Relaxed structures: Imma MgB7(011) on P3221 SiO2(10-10)

2 cells of MgB7(011) on 3 of SiO2(10-10), with [11-1] along [1-21-3]; the film is strained by +1.1% and −0.9% in the plane and +0.0% along its normal. The learned potential PET-MAD placed the film on the substrate, for up to three pairs of terminations. DFT then relaxed up to 6 Å on each side of the interface, with the rest of the substrate held and the rest of the film rigid, and the same atoms of each slab alone.

The interface (168 B, 24 Mg, 90 O and 45 Si atoms), relaxed in r2SCAN+rVV10:
327
Lattice="4.874 5.3827 0 -9.748 5.3827 0 0 0 53.76" pbc="T T F"
O -5.275 4.505 6.919
O -0.401 4.505 6.919
O -5.275 9.888 6.919
Si -4.905 3.753 8.17
Si -0.031 3.753 8.17
Si -4.905 9.136 8.17
O -0.739 2.419 8.712
O -5.613 7.802 8.712
O -0.739 7.802 8.712
O -3.799 4.196 9.266
O 1.075 4.196 9.266
O -3.799 9.578 9.266
O -7.62 6.56 9.856
O -2.746 6.56 9.856
O 2.128 6.56 9.856
Si -1.279 1.794 10.101
Si -6.153 7.177 10.101
Si -1.279 7.177 10.101
Si -8.588 5.38 10.377
Si -3.714 5.38 10.377
Si 1.16 5.38 10.377
O -0.319 0.599 10.608
O -5.193 5.982 10.608
O -0.319 5.982 10.608
O -1.312 2.972 11.204
O -6.186 8.355 11.204
O -1.312 8.355 11.204
O -8.052 4.76 11.761
O -3.178 4.76 11.761
O 1.696 4.76 11.761
Si -2.255 3.579 12.364
Si 2.619 3.579 12.364
Si -2.255 8.961 12.364
O -3.198 2.396 12.928
O 1.676 2.396 12.928
O -3.198 7.778 12.928
O -6.204 4.193 13.529
O -1.33 4.193 13.529
O 3.544 4.193 13.529
O -0.345 1.19 14.097
O -5.219 6.573 14.097
O -0.345 6.573 14.097
Si 1.132 1.794 14.323
Si -3.742 7.177 14.323
Si 1.132 7.177 14.323
Si -6.179 5.383 14.623
Si -1.305 5.383 14.623
Si 3.569 5.383 14.623
O -7.656 5.987 14.849
O -2.782 5.987 14.849
O 2.092 5.987 14.849
O -3.767 2.984 15.417
O 1.107 2.984 15.417
O -3.767 8.367 15.417
O -5.636 4.779 16.015
O -0.762 4.779 16.015
O 4.112 4.779 16.015
Si -4.701 3.589 16.584
Si 0.173 3.589 16.584
Si -4.701 8.971 16.584
O -0.762 2.398 17.152
O -5.636 7.781 17.152
O -0.762 7.781 17.152
O -3.767 4.193 17.75
O 1.107 4.193 17.75
O -3.767 9.575 17.75
O -7.656 6.573 18.318
O -2.782 6.573 18.318
O 2.092 6.573 18.318
Si -1.305 1.794 18.544
Si -6.179 7.177 18.544
Si -1.305 7.177 18.544
Si -8.616 5.383 18.844
Si -3.742 5.383 18.844
Si 1.132 5.383 18.844
O -0.345 0.604 19.07
O -5.219 5.987 19.07
O -0.345 5.987 19.07
O -1.33 2.984 19.638
O -6.204 8.367 19.638
O -1.33 8.367 19.638
O -8.073 4.779 20.236
O -3.199 4.779 20.236
O 1.675 4.779 20.236
Si -2.264 3.589 20.805
Si 2.61 3.589 20.805
Si -2.264 8.971 20.805
O -3.199 2.398 21.373
O 1.675 2.398 21.373
O -3.199 7.781 21.373
O -6.204 4.193 21.971
O -1.33 4.193 21.971
O 3.544 4.193 21.971
O -0.345 1.19 22.539
O -5.219 6.573 22.539
O -0.345 6.573 22.539
Si 1.132 1.794 22.765
Si -3.742 7.177 22.765
Si 1.132 7.177 22.765
Si -1.301 5.396 23.049
Si -6.181 5.392 23.062
Si 3.56 5.36 23.078
O -7.666 5.979 23.303
O -2.779 5.983 23.271
O 2.093 5.995 23.289
O 1.248 3.072 23.743
O -3.784 2.983 23.867
O -3.905 8.236 24.027
O 3.933 4.58 24.448
O -0.664 4.884 24.438
O -5.617 4.818 24.456
Si 0.267 3.644 24.874
Si -4.781 3.556 25.004
O -0.787 2.401 25.053
Si -4.968 8.769 25.153
O -0.987 7.781 25.368
O -5.757 7.426 25.769
O 1.18 4.046 26.136
O -3.941 3.974 26.303
Si -1.371 2.082 26.508
O 2.358 6.364 26.458
O -4.405 9.543 26.465
O -2.548 6.072 26.7
Si -1.243 7.024 26.766
O -7.694 5.92 27.13
Si -6.368 6.8 27.144
O -1.563 3.537 27.237
Si 1.351 5.287 27.215
O -0.047 6.081 27.193
O -0.118 1.557 27.385
Si -2.869 4.582 27.374
Si -9.226 5.397 27.56
O -1.366 8.193 27.934
O -5.394 5.711 28.009
O -6.525 8.161 28.07
B -0.249 8.202 29.033
B 1.47 4.641 29.107
Mg -0.361 2.893 29.197
B 2.17 3.002 29.18
B -3.445 3.21 29.196
B -5.886 4.997 29.226
B 4.484 4.983 29.317
B 2.849 5.833 29.305
B -4.333 5.974 29.258
B -5.624 8.627 29.273
B -2.977 4.942 29.372
Mg -2.726 8.028 29.402
B -2.516 1.939 29.952
B -4.552 4.346 30.041
B 2.93 4.305 30.055
B -4.858 7.359 30.12
B 0.224 5.324 30.22
B -0.548 6.992 30.238
B -7.163 5.406 30.255
B -7.882 7.058 30.266
B -1.59 5.521 30.425
B -8.916 5.59 30.468
B 0.973 6.703 31.047
B -6.335 6.716 31.091
B 0.603 1.693 31.484
B -0.797 2.696 31.525
Mg -2.867 3.441 31.538
B -7.949 4.403 31.475
B -0.616 4.392 31.463
B -1.83 7.03 31.47
B -3.263 8.057 31.546
Mg -4.127 6.069 31.717
Mg 3.218 6.112 31.653
Mg -5.301 8.79 31.672
B -4.97 4.083 31.785
B 2.41 4.113 31.833
B -6.374 5.1 31.905
B 0.974 5.1 31.875
B -0.244 7.749 31.873
B -7.548 7.776 31.904
B -1.864 5.434 32.262
B -9.184 5.457 32.276
B -6.601 6.585 32.919
B 0.722 6.595 32.893
B -7.64 5.128 33.144
B -0.307 5.122 33.127
B -8.391 6.818 33.148
B -1.073 6.799 33.131
B -1.352 2.453 33.212
B -3.25 4.816 33.221
B 4.037 4.831 33.222
B -3.774 7.833 33.225
B -2.884 1.759 33.959
B -5.321 7.142 33.959
B -1.308 0.87 34.085
B -2.495 3.53 34.08
Mg -5.244 3.939 34.13
Mg 2.067 3.939 34.13
B -3.745 6.253 34.085
B -4.932 8.912 34.08
B 0.089 2.077 34.237
B -0.667 3.758 34.232
B -2.348 7.46 34.237
B -3.104 9.141 34.232
B -3.126 2.67 35.501
B -4.802 6.368 35.504
B 2.509 6.368 35.504
B -5.563 8.052 35.501
Mg -7.52 6.162 35.602
Mg -0.209 6.162 35.602
B -0.541 1.215 35.657
B -1.725 3.871 35.652
B -2.978 6.598 35.657
B -4.162 9.254 35.652
B -0.153 2.985 35.776
B -2.59 8.368 35.776
B -1.7 2.294 36.523
B -9.492 5.3 36.508
B -2.181 5.3 36.508
B -4.137 7.677 36.523
B -4.388 3.326 36.608
B 2.923 3.326 36.608
B -5.148 5.011 36.609
B 2.163 5.011 36.609
B -6.181 3.544 36.839
B 1.13 3.544 36.839
B -3.6 4.687 37.467
B 3.711 4.687 37.467
B 2.079 2.369 37.846
B -0.358 7.751 37.846
B -6.418 5.031 37.852
B 0.893 5.031 37.852
B -7.856 6.034 37.896
B -0.545 6.034 37.896
Mg -0.154 1.36 38.061
Mg -1.375 4.05 38.062
Mg -2.591 6.743 38.061
Mg -3.812 9.433 38.062
B -2.201 2.067 38.227
B -4.638 7.45 38.227
B -3.638 3.069 38.278
B -4.824 5.731 38.28
B 2.487 5.731 38.28
B -6.075 8.452 38.278
B 0.854 3.418 38.66
B -1.583 8.801 38.66
B -3.875 4.555 39.287
B 3.436 4.555 39.287
B -4.907 3.089 39.517
B 2.404 3.089 39.517
B -5.669 4.775 39.522
B 1.642 4.775 39.522
B -0.561 2.802 39.617
B -8.36 5.807 39.604
B -1.048 5.807 39.604
B -2.998 8.185 39.617
B -2.596 5.115 40.349
B -5.033 10.498 40.349
B 0.229 1.503 40.469
Mg -2.519 1.913 40.519
B -1.021 4.226 40.474
B -2.208 6.886 40.469
Mg -4.956 7.296 40.519
B -3.458 9.609 40.474
B -6.934 5.434 40.627
B 0.377 5.434 40.627
B -7.691 7.115 40.622
B -0.38 7.115 40.622
B -0.402 0.643 41.891
B -2.077 4.342 41.893
B -2.839 6.026 41.891
B -4.514 9.725 41.893
B 0.999 1.845 42.042
Mg -4.796 4.136 41.992
Mg 2.515 4.136 41.992
B -7.565 4.572 42.046
B -0.254 4.572 42.046
B -1.438 7.228 42.042
B -7.176 6.342 42.166
B 0.135 6.342 42.166
B 0.578 3.299 42.945
B -8.712 5.656 42.89
B -1.401 5.656 42.89
B -1.859 8.682 42.945
B -1.693 1.293 42.97
B -2.443 2.961 42.975
B -4.13 6.676 42.97
B -4.88 8.343 42.975
B -5.926 6.879 43.241
B 1.385 6.879 43.241
B -0.887 2.653 43.829
B -3.324 8.036 43.829
B -3.738 2.984 44.242
B -5.193 3.975 44.195
B 2.118 3.975 44.195
B -4.974 5.703 44.236
B 2.337 5.703 44.236
B -6.175 8.367 44.242
B -9.395 5.355 44.453
B -2.084 5.355 44.453
B -0.959 1.048 44.624
Mg 1.306 1.963 44.555
B -2.14 3.671 44.632
Mg -7.26 4.713 44.563
Mg 0.051 4.713 44.563
B -3.396 6.431 44.624
Mg -1.131 7.346 44.555
B -4.577 9.054 44.632
B -6.151 6.774 45.077
B 1.16 6.774 45.077
B -1.145 2.544 45.677
B -3.582 7.927 45.677
B -2.935 2.74 45.91
B -4.624 6.465 45.905
B 2.687 6.465 45.905
B -5.372 8.122 45.91
B -5.609 3.782 45.958
B 1.702 3.782 45.958
B -7.415 6.219 46.377
B -0.104 6.219 46.377
B 0.211 3.128 46.606
B -2.226 8.511 46.606
Mg -2.5 5.27 46.723
Mg -4.937 10.653 46.723
B 1.682 2.295 46.855
B -4.181 3.495 46.878
B 3.13 3.495 46.878
B -6.701 4.787 46.859
B 0.61 4.787 46.859
B -4.888 5.036 46.895
B 2.423 5.036 46.895
B -0.755 7.677 46.855

The strained slab of Imma MgB7(011) alone (168 B and 24 Mg atoms), relaxed in r2SCAN+rVV10:
192
Lattice="4.874 5.3827 0 -9.748 5.3827 0 0 0 30.72" pbc="T T F"
B -5.291 3.007 6.457
B 2.02 3.007 6.457
B -3.541 3.289 6.479
B -5.977 8.673 6.479
Mg -0.326 2.375 6.561
B -6.156 4.402 6.585
B 1.156 4.403 6.585
B -4.379 5.927 6.582
B 2.93 5.925 6.582
Mg -2.764 7.758 6.561
B -3.041 5.001 6.761
B 4.269 5.001 6.761
B -2.757 1.895 7.055
B -5.194 7.277 7.056
B -4.61 4.357 7.365
B 2.701 4.356 7.366
B -7.239 5.338 7.504
B 0.072 5.338 7.504
B -7.959 7 7.525
B -0.649 7 7.525
B -9.003 5.533 7.769
B -1.692 5.533 7.77
B -6.452 6.695 8.337
B 0.859 6.694 8.337
B 0.551 1.649 8.802
Mg -2.9 3.423 8.777
B -0.706 4.4 8.777
B -1.886 7.031 8.802
Mg -5.337 8.805 8.778
B -3.143 9.782 8.777
B -0.784 2.714 8.916
Mg -4.181 6.118 8.925
Mg 3.13 6.118 8.925
B -3.221 8.097 8.916
B 2.135 2.384 9.191
B -4.973 4.098 9.196
B 2.338 4.098 9.196
B -6.412 5.096 9.172
B 0.899 5.096 9.172
B -0.302 7.767 9.191
B -9.258 5.436 9.599
B -1.947 5.436 9.599
B -6.667 6.582 10.193
B 0.644 6.582 10.193
B -7.707 5.115 10.438
B -0.396 5.115 10.438
B -8.458 6.796 10.447
B -1.147 6.796 10.447
B -1.447 2.427 10.528
B -3.383 4.785 10.485
B 3.929 4.785 10.485
B -3.884 7.809 10.528
B -2.972 1.74 11.256
B -5.409 7.122 11.256
B -1.397 0.851 11.381
B -2.583 3.51 11.376
Mg -5.332 3.92 11.427
Mg 1.979 3.92 11.427
B -3.834 6.234 11.381
B -5.02 8.893 11.376
B 0.001 2.058 11.534
B -0.756 3.739 11.529
B -2.436 7.441 11.534
B -3.193 9.122 11.529
B -3.214 2.65 12.798
B -4.89 6.349 12.8
B 2.421 6.349 12.8
B -5.651 8.033 12.798
B -1.813 3.852 12.949
Mg -7.609 6.143 12.899
Mg -0.298 6.143 12.899
B -4.25 9.235 12.949
B -0.629 1.196 12.954
B -3.066 6.579 12.954
B -0.241 2.966 13.073
B -2.678 8.349 13.073
B -1.788 2.275 13.819
B -2.269 5.281 13.804
B -4.225 7.658 13.819
B -4.706 10.664 13.804
B -4.476 3.306 13.904
B 2.835 3.306 13.904
B -5.236 4.992 13.905
B 2.075 4.992 13.905
B -6.27 3.525 14.135
B 1.041 3.525 14.135
B -3.688 4.668 14.764
B 3.623 4.668 14.764
B 1.991 2.349 15.142
B -6.506 5.012 15.149
B 0.805 5.012 15.149
B -0.446 7.732 15.142
B -7.944 6.015 15.192
B -0.633 6.015 15.192
Mg -0.242 1.341 15.357
Mg -1.463 4.031 15.358
Mg -2.679 6.724 15.357
Mg -3.9 9.414 15.358
B -2.289 2.048 15.523
B -4.726 7.43 15.523
B -3.726 3.05 15.574
B -4.912 5.712 15.577
B 2.399 5.712 15.577
B -6.163 8.433 15.574
B 0.766 3.399 15.956
B -1.671 8.782 15.956
B -3.964 4.536 16.583
B 3.347 4.536 16.583
B -4.995 3.07 16.814
B 2.316 3.07 16.814
B -5.757 4.756 16.818
B 1.554 4.756 16.818
B -0.649 2.783 16.914
B -8.448 5.788 16.9
B -1.137 5.788 16.9
B -3.086 8.166 16.914
B -2.684 5.096 17.645
B -5.121 10.479 17.645
B 0.141 1.484 17.766
Mg -2.608 1.894 17.816
B -1.109 4.207 17.771
B -2.296 6.867 17.766
Mg -5.045 7.277 17.816
B -3.546 9.59 17.771
B -7.022 5.415 17.923
B 0.289 5.415 17.923
B -7.779 7.096 17.918
B -0.468 7.096 17.918
B -0.49 0.624 19.187
B -2.166 4.323 19.189
B -2.927 6.007 19.187
B -4.603 9.705 19.189
B 0.911 1.826 19.338
Mg -4.884 4.117 19.288
Mg 2.427 4.117 19.288
B -7.653 4.553 19.343
B -0.342 4.553 19.343
B -1.526 7.209 19.338
B -7.264 6.323 19.462
B 0.047 6.323 19.462
B 0.489 3.28 20.241
B -8.8 5.637 20.187
B -1.489 5.637 20.187
B -1.948 8.663 20.241
B -1.781 1.274 20.267
B -2.532 2.942 20.271
B -4.218 6.657 20.267
B -4.969 8.324 20.271
B -6.015 6.86 20.537
B 1.296 6.86 20.537
B -0.975 2.634 21.126
B -3.412 8.017 21.126
B -3.826 2.965 21.538
B -5.281 3.955 21.491
B 2.03 3.955 21.491
B -5.062 5.684 21.532
B 2.249 5.684 21.532
B -6.263 8.348 21.538
B -9.483 5.335 21.749
B -2.172 5.335 21.749
B -1.047 1.029 21.921
Mg 1.218 1.944 21.852
B -2.229 3.652 21.928
Mg -7.348 4.694 21.859
Mg -0.037 4.694 21.859
B -3.484 6.412 21.921
Mg -1.219 7.327 21.852
B -4.666 9.035 21.928
B -6.239 6.755 22.373
B 1.072 6.755 22.373
B -1.233 2.525 22.973
B -3.67 7.907 22.973
B -3.023 2.72 23.206
B -4.713 6.446 23.201
B 2.599 6.446 23.201
B -5.46 8.103 23.206
B -5.697 3.763 23.254
B 1.614 3.763 23.254
B -7.503 6.2 23.674
B -0.192 6.2 23.674
B 0.123 3.109 23.902
B -2.314 8.492 23.902
Mg -2.588 5.251 24.02
Mg 4.723 5.251 24.02
B 1.593 2.275 24.151
B -4.27 3.476 24.175
B 3.042 3.476 24.175
B -6.789 4.768 24.156
B 0.521 4.768 24.156
B -4.976 5.017 24.192
B 2.335 5.017 24.192
B -0.844 7.658 24.151

The interface (168 B, 24 Mg, 90 O and 45 Si atoms), relaxed in r2SCAN+rVV10:
327
Lattice="4.874 5.3827 0 -9.748 5.3827 0 0 0 53.76" pbc="T T F"
O -3.89 3.945 7.188
O 0.984 3.945 7.188
O -3.89 9.328 7.188
O -6.995 6.143 7.427
O -2.121 6.143 7.427
O 2.753 6.143 7.427
Si -8.28 5.165 7.978
Si -3.406 5.165 7.978
Si 1.468 5.165 7.978
Si -1.035 1.584 8.195
Si -5.91 6.967 8.195
Si -1.035 6.967 8.195
O 0.406 1.032 8.284
O -4.468 6.415 8.284
O 0.406 6.415 8.284
O -1.316 2.802 9.14
O -6.19 8.185 9.14
O -1.316 8.185 9.14
O -7.778 4.863 9.542
O -2.904 4.863 9.542
O 1.97 4.863 9.542
Si -2.238 3.586 10.237
Si 2.636 3.586 10.237
Si -2.238 8.969 10.237
O -3.248 2.47 10.812
O 1.626 2.47 10.812
O -3.248 7.852 10.812
O -6.176 4.16 11.424
O -1.302 4.16 11.424
O 3.572 4.16 11.424
O -0.342 1.18 11.947
O -5.216 6.563 11.947
O -0.342 6.563 11.947
Si 1.129 1.802 12.191
Si -3.745 7.185 12.191
Si 1.129 7.185 12.191
Si -6.179 5.383 12.492
Si -1.305 5.383 12.492
Si 3.569 5.383 12.492
O -7.656 5.987 12.718
O -2.782 5.987 12.718
O 2.092 5.987 12.718
O -3.767 2.984 13.287
O 1.107 2.984 13.287
O -3.767 8.367 13.287
O -5.636 4.779 13.884
O -0.762 4.779 13.884
O 4.112 4.779 13.884
Si -4.701 3.589 14.453
Si 0.173 3.589 14.453
Si -4.701 8.971 14.453
O -0.762 2.398 15.021
O -5.636 7.781 15.021
O -0.762 7.781 15.021
O -3.767 4.193 15.619
O 1.107 4.193 15.619
O -3.767 9.575 15.619
O -7.656 6.573 16.187
O -2.782 6.573 16.187
O 2.092 6.573 16.187
Si -1.305 1.794 16.413
Si -6.179 7.177 16.413
Si -1.305 7.177 16.413
Si -8.616 5.383 16.713
Si -3.742 5.383 16.713
Si 1.132 5.383 16.713
O -0.345 0.604 16.939
O -5.219 5.987 16.939
O -0.345 5.987 16.939
O -1.33 2.984 17.508
O -6.204 8.367 17.508
O -1.33 8.367 17.508
O -8.073 4.779 18.105
O -3.199 4.779 18.105
O 1.675 4.779 18.105
Si -2.264 3.589 18.674
Si 2.61 3.589 18.674
Si -2.264 8.971 18.674
O -3.199 2.398 19.242
O 1.675 2.398 19.242
O -3.199 7.781 19.242
O -6.204 4.193 19.84
O -1.33 4.193 19.84
O 3.544 4.193 19.84
O -0.345 1.19 20.408
O -5.219 6.573 20.408
O -0.345 6.573 20.408
Si 1.132 1.794 20.634
Si -3.742 7.177 20.634
Si 1.132 7.177 20.634
Si -6.179 5.383 20.934
Si -1.305 5.383 20.934
Si 3.569 5.383 20.934
O -7.656 5.987 21.16
O -2.782 5.987 21.16
O 2.092 5.987 21.16
O -3.767 2.984 21.729
O 1.107 2.984 21.729
O -3.767 8.367 21.729
O 4.051 4.689 22.322
O -5.578 4.819 22.328
O -0.794 4.809 22.334
Si 0.158 3.616 22.846
Si -4.636 3.647 22.924
Si -4.593 9.059 22.936
O -0.765 2.377 23.298
O -0.678 7.854 23.54
O -3.511 9.922 23.743
O 1.12 4.254 23.945
O -5.271 8.002 23.989
O -3.738 4.287 24.13
O 2.249 6.536 24.587
Si -1.194 1.858 24.762
O -7.273 6.573 24.812
O -2.576 6.567 24.779
Si -8.435 5.478 25.048
Si -1.123 7.255 24.967
Si 1.25 5.381 25.088
O -0.136 0.747 25.265
Si -3.461 5.338 25.321
Si -5.891 7.243 25.274
O -0.152 6.078 25.455
O -1.116 3.188 25.684
O -4.855 6.073 25.867
O -1.155 8.472 26.038
O -8.17 4.551 26.325
O 1.768 4.551 26.346
O -6.195 8.128 26.593
O -2.911 4.728 26.751
Si -2.149 9.149 27.136
Si -1.835 3.382 27.161
Si 2.205 3.361 27.319
O -2.733 2.09 27.355
O 1.179 1.97 27.619
O -2.999 7.742 27.818
Mg -4.32 5.815 28.102
B 0.102 1.922 28.767
B -0.698 3.616 28.81
B -6.518 4.656 28.879
B 0.709 4.676 29.002
Mg 2.34 6.543 28.962
B -2.215 7.158 28.992
B -7.809 7.484 29.033
B -0.409 7.56 29.044
B -3.092 8.92 29.068
B -4.999 3.752 29.167
B 2.244 3.898 29.187
B 0.01 6.077 29.61
B -6.993 6.167 29.723
B 0.7 3.144 29.841
B -0.197 0.493 29.885
B -1.647 8.53 29.896
B -1.897 4.177 29.987
B -2.678 5.845 30.002
B -4.374 9.577 29.957
B -3.698 4.407 30.175
B 3.602 4.414 30.16
B -8.443 5.539 30.772
B -1.182 5.528 30.837
B -2.747 3.265 31.197
B -3.978 5.911 31.203
B 3.399 5.889 31.16
B -5.382 6.905 31.192
B -5.199 8.607 31.182
Mg -6.202 4.939 31.342
Mg 1.101 4.947 31.341
B -2.777 1.595 31.414
Mg -7.416 7.588 31.365
Mg -0.086 7.599 31.369
B 0.085 1.229 31.588
B 0.263 2.947 31.566
B -1.166 3.936 31.648
B -2.387 6.617 31.634
B -2.158 8.343 31.617
B -3.615 9.328 31.625
B -4.011 4.296 32.003
B 3.317 4.285 31.982
B -8.74 5.43 32.622
B -1.432 5.436 32.639
B 4.095 5.652 32.844
B -4.903 9.348 32.85
B -5.427 3.655 32.931
B 1.897 3.668 32.921
B -2.467 3.97 32.865
B -3.225 5.653 32.871
B -5.922 6.664 32.924
B 1.361 6.651 32.972
B -7.468 5.979 33.68
B -0.157 5.979 33.68
B -5.893 5.09 33.805
B 1.418 5.09 33.805
B -7.08 7.75 33.8
B 0.231 7.75 33.8
Mg -0.08 2.777 33.85
Mg -2.517 8.16 33.85
B -2.815 2.596 33.952
B -4.495 6.298 33.958
B 2.816 6.298 33.958
B -5.252 7.979 33.952
B -6.949 5.206 35.224
B 0.362 5.206 35.224
B -7.711 6.89 35.221
B -0.4 6.89 35.221
Mg -2.357 5 35.322
Mg -4.794 10.383 35.322
B -3.872 2.709 35.372
B -5.125 5.436 35.377
B 2.186 5.436 35.377
B -6.309 8.092 35.372
B -2.3 1.823 35.497
B -4.737 7.206 35.497
B -4.328 4.138 36.228
B 2.983 4.138 36.228
B -6.284 6.514 36.243
B 1.027 6.514 36.243
B 0.775 2.163 36.328
B 0.016 3.848 36.329
B -1.662 7.546 36.328
B -2.421 9.231 36.329
B -1.018 2.382 36.559
B -3.455 7.765 36.559
B -5.747 3.525 37.187
B 1.564 3.525 37.187
B -0.068 1.206 37.566
B -1.254 3.869 37.572
B -2.692 4.872 37.616
B -2.505 6.589 37.566
B -3.691 9.252 37.572
B -5.129 10.255 37.616
Mg -3.522 2.888 37.782
Mg -4.738 5.581 37.781
Mg 2.573 5.581 37.781
Mg -5.959 8.271 37.782
B -6.785 6.287 37.947
B 0.526 6.287 37.947
B 1.526 1.907 37.998
B -6.971 4.569 38
B 0.34 4.569 38
B -0.911 7.29 37.998
B -1.293 2.256 38.38
B -3.73 7.639 38.38
B -6.023 3.392 39.007
B 1.288 3.393 39.007
B 0.257 1.926 39.237
B -0.505 3.613 39.242
B -2.18 7.309 39.237
B -2.942 8.995 39.242
B -2.709 1.64 39.337
B -3.196 4.644 39.324
B 4.115 4.644 39.324
B -5.146 7.023 39.337
B -4.743 3.953 40.069
B 2.567 3.953 40.069
B -3.168 3.064 40.194
B -4.355 5.724 40.189
B 2.956 5.724 40.189
Mg -7.104 6.134 40.24
Mg 0.207 6.134 40.24
B -5.605 8.447 40.194
B -0.09 0.57 40.342
B -1.77 4.272 40.347
B -2.527 5.952 40.342
B -4.207 9.654 40.347
B -4.225 3.18 41.613
B -4.986 4.864 41.611
B 2.325 4.864 41.611
B -6.662 8.562 41.613
Mg 0.368 2.974 41.712
Mg -2.069 8.357 41.712
B -1.148 0.683 41.762
B -2.401 3.41 41.767
B -3.585 6.066 41.762
B -4.838 8.792 41.767
B -9.323 5.18 41.886
B -2.012 5.18 41.886
B -3.548 4.494 42.611
B 3.763 4.494 42.611
B -1.57 2.137 42.665
B -6.277 5.514 42.69
B 1.034 5.514 42.69
B -7.028 7.181 42.695
B 0.283 7.181 42.695
B -4.007 7.52 42.665
B -8.074 5.717 42.961
B -0.763 5.717 42.961
B -5.471 6.873 43.549
B 1.84 6.873 43.549
B -0.029 2.812 43.915
B -2.466 8.195 43.915
B 1.426 1.822 43.962
B -7.122 4.541 43.956
B 0.189 4.541 43.956
B -1.011 7.205 43.962
B -4.231 4.192 44.173
B 3.08 4.192 44.173
Mg -0.841 0.801 44.276
Mg -2.096 3.551 44.283
B -5.543 5.269 44.344
B 1.768 5.269 44.344
Mg -3.278 6.183 44.276
Mg -4.533 8.934 44.283
B -4.288 2.509 44.352
B -6.725 7.892 44.352
B -8.298 5.611 44.797
B -0.987 5.611 44.797
B -5.729 6.764 45.397
B 1.582 6.764 45.397
B -6.772 5.303 45.625
B 0.539 5.303 45.625
B -7.519 6.96 45.63
B -0.208 6.96 45.63
B -0.445 2.62 45.678
B -2.882 8.003 45.678
B -2.251 5.057 46.098
B -4.689 10.44 46.098
B -1.936 1.966 46.326
B -4.373 7.348 46.326
Mg -4.647 4.108 46.443
Mg 2.664 4.108 46.443
B -0.466 1.132 46.575
B 0.982 2.333 46.598
B -1.538 3.625 46.579
B 0.276 3.874 46.615
B -2.903 6.515 46.575
B -1.455 7.715 46.598
B -3.975 9.008 46.579
B -2.161 9.257 46.615
